Relaxed structures: Im-3m Cr(110) on F-43m ZnSe(110)

2 cells of Cr(110) on 1 of ZnSe(110), with [1-10] along [1-10]; the film is strained by −4.3% and −4.3% in the plane and +4.8% along its normal. The learned potential PET-MAD placed the film on the substrate, for up to three pairs of terminations. DFT then relaxed up to 6 Å on each side of the interface, with the rest of the substrate held and the rest of the film rigid, and the same atoms of each slab alone.

The interface (24 Cr, 10 Se and 10 Zn atoms), relaxed in r2SCAN+rVV10:
44
Lattice="3.9914 0 0 0 5.6447 0 0 0 44.8" pbc="T T F"
Se 3.988 4.357 6.744
Zn 1.991 3.236 7.376
Zn 0.001 5.633 8.813
Se 1.995 1.408 8.914
Zn 1.997 2.833 10.912
Se 0.001 4.252 10.869
Zn 0 0 12.882
Se 1.996 1.411 12.882
Zn 1.996 2.822 14.878
Se 0 4.234 14.878
Zn 0 0 16.873
Se 1.996 1.411 16.873
Zn 1.996 2.822 18.869
Se 0 4.234 18.869
Zn 3.973 0.013 20.865
Se 1.98 1.412 20.884
Zn 2.01 2.823 22.873
Se 0.011 4.252 22.857
Se 2.389 1.831 25.148
Zn 3.353 4.84 25.123
Cr 0.715 1.861 27.064
Cr 2.739 0.437 27.216
Cr 2.747 3.29 27.153
Cr 0.772 4.68 27.255
Cr 0.73 0.457 29.291
Cr 2.723 1.867 29.267
Cr 0.733 3.271 29.28
Cr 2.732 4.686 29.312
Cr 2.724 0.454 31.396
Cr 0.728 1.865 31.392
Cr 2.724 3.274 31.395
Cr 0.729 4.686 31.406
Cr 0.727 0.453 33.505
Cr 2.722 1.864 33.505
Cr 0.727 3.276 33.505
Cr 2.722 4.687 33.505
Cr 2.722 0.453 35.691
Cr 0.727 1.864 35.691
Cr 2.722 3.276 35.691
Cr 0.727 4.687 35.691
Cr 0.727 0.453 37.878
Cr 2.722 1.864 37.878
Cr 0.727 3.276 37.878
Cr 2.722 4.687 37.878

The slab of F-43m ZnSe(110) alone (10 Se and 10 Zn atoms), relaxed in r2SCAN+rVV10:
20
Lattice="3.9914 0 0 0 5.6447 0 0 0 32" pbc="T T F"
Se 3.988 4.357 6.868
Zn 1.991 3.236 7.501
Zn 0.001 5.633 8.937
Se 1.995 1.408 9.038
Zn 1.997 2.833 11.037
Se 0.001 4.252 10.993
Zn 0 0 13.006
Se 1.996 1.411 13.006
Zn 1.996 2.822 15.002
Se 0 4.234 15.002
Zn 0 0 16.998
Se 1.996 1.411 16.998
Zn 1.996 2.822 18.994
Se 0 4.234 18.994
Zn 0.003 0.015 20.962
Se 1.997 1.432 21.009
Se 0 4.234 22.96
Zn 1.995 2.816 23.062
Zn 3.991 0.419 24.494
Se 1.996 1.538 25.132

The strained slab of Im-3m Cr(110) alone (24 Cr atoms), relaxed in r2SCAN+rVV10:
24
Lattice="3.9914 0 0 0 5.6447 0 0 0 24" pbc="T T F"
Cr 2.733 0.453 6.729
Cr 0.738 1.864 6.729
Cr 2.733 3.275 6.729
Cr 0.738 4.686 6.729
Cr 0.738 0.453 8.85
Cr 2.733 1.864 8.85
Cr 0.738 3.275 8.85
Cr 2.733 4.686 8.85
Cr 2.734 0.453 10.97
Cr 0.738 1.864 10.97
Cr 2.734 3.275 10.97
Cr 0.738 4.687 10.97
Cr 0.738 0.453 13.093
Cr 2.734 1.864 13.093
Cr 0.738 3.276 13.093
Cr 2.734 4.687 13.093
Cr 2.734 0.453 15.28
Cr 0.738 1.864 15.28
Cr 2.734 3.276 15.28
Cr 0.738 4.687 15.28
Cr 0.738 0.453 17.466
Cr 2.734 1.864 17.466
Cr 0.738 3.276 17.466
Cr 2.734 4.687 17.466
